Relaxed point defects in ScMoO4 (P-1)

Each is one defect in a periodic cell, named by the atoms that it adds and removes. Nearby atoms may have rearranged, and its site needn't be the most stable one. Unless it was free, the lattice is the bulk crystal's, which may come from another functional.

One O vacancy (Mo16O63Sc16, net moment 2 μB), relaxed in r2SCAN:
95
Lattice="0.1341 -11.1835 -0.161 -9.8914 0.1855 5.432 0.3032 16.6314 -9.9868" pbc="T T T"
Mo -2.152 9.086 -8.571
Mo -2.257 14.684 -8.484
O -0.862 4.694 -8.12
O -0.924 10.312 -8.026
O -0.908 7.581 -7.912
O -1.008 13.16 -7.824
O -3.339 9.057 -7.066
O -3.434 14.629 -6.981
O -3.327 6.327 -6.928
O -3.431 11.926 -6.847
Mo -2.016 1.949 -6.458
Mo -2.081 7.559 -6.396
Sc 0.252 4.61 -6.217
Sc -4.598 4.672 -6.092
Sc -4.692 10.253 -6.012
O -0.826 0.634 -5.652
O -0.907 6.235 -5.554
O -1.21 3.328 -5.423
O -5.665 6.29 -5.385
O -1.269 8.942 -5.352
O -6.028 3.406 -5.284
O -5.789 11.893 -5.308
O -6.052 8.997 -5.058
O -3.184 2.157 -4.57
O -3.239 7.754 -4.509
O -3.532 4.86 -4.39
O -7.921 7.715 -4.267
O -3.613 10.46 -4.309
O -8.378 4.877 -4.233
O -8.118 13.383 -4.249
O -8.52 10.476 -4.05
Sc -4.585 0.885 -3.76
Sc -4.56 6.407 -3.729
Mo -2.301 -2.032 -3.62
Mo -2.332 3.512 -3.53
Sc -9.441 6.522 -3.483
Mo -7.172 3.607 -3.382
Mo -7.242 9.254 -3.397
Sc -9.569 12.183 -3.414
O -1.053 -0.814 -3.106
O -1.114 4.778 -3.011
O -1.072 -3.553 -2.943
O -5.812 -0.814 -2.933
O -1.094 2.038 -2.863
O -5.93 4.87 -2.865
O -5.913 2.106 -2.709
O -3.526 -2.09 -2.136
O -3.525 3.523 -2.031
O -3.517 0.806 -1.873
O -8.359 3.563 -1.886
O -3.642 6.419 -1.813
O -8.374 9.156 -1.803
O -8.336 0.863 -1.72
O -8.468 6.336 -1.684
Mo -2.225 -3.534 -1.422
Sc 0.048 -6.466 -1.307
Mo -2.269 2.014 -1.34
Sc 0.042 -0.875 -1.236
Mo -7.083 2.098 -1.187
Sc -4.854 -0.912 -1.012
Sc -4.834 4.715 -0.992
Mo -7.3 7.631 -0.925
Sc -9.696 10.35 -0.726
O -1.035 -4.848 -0.579
O -5.825 -4.739 -0.554
O -1.315 -7.746 -0.481
O -1.072 0.736 -0.504
O -1.426 -2.144 -0.421
O -5.895 0.785 -0.359
O -6.267 3.495 -0.172
O -6.234 -2.05 -0.116
O -3.381 -3.349 0.456
O -8.302 -3.2 0.53
O -3.412 2.247 0.525
O -3.673 -6.241 0.561
O -3.747 -0.649 0.674
O -8.239 2.316 0.695
O -8.53 -0.57 0.827
O -8.636 5.019 0.947
Sc -4.756 -4.629 1.281
Sc -4.819 1.016 1.334
Sc -9.614 -4.545 1.421
Sc -9.637 1.045 1.494
Mo -7.312 -1.85 1.682
Mo -7.429 3.665 1.806
O -6.022 -6.25 2.098
O -6.108 -0.629 2.21
O -6.002 -8.997 2.254
O -6.188 -3.443 2.257
O -8.573 -1.956 3.141
O -8.477 -7.502 3.162
O -8.558 -4.646 3.322
O -8.623 0.913 3.372
Mo -7.204 -9.027 3.742
Mo -7.294 -3.421 3.841
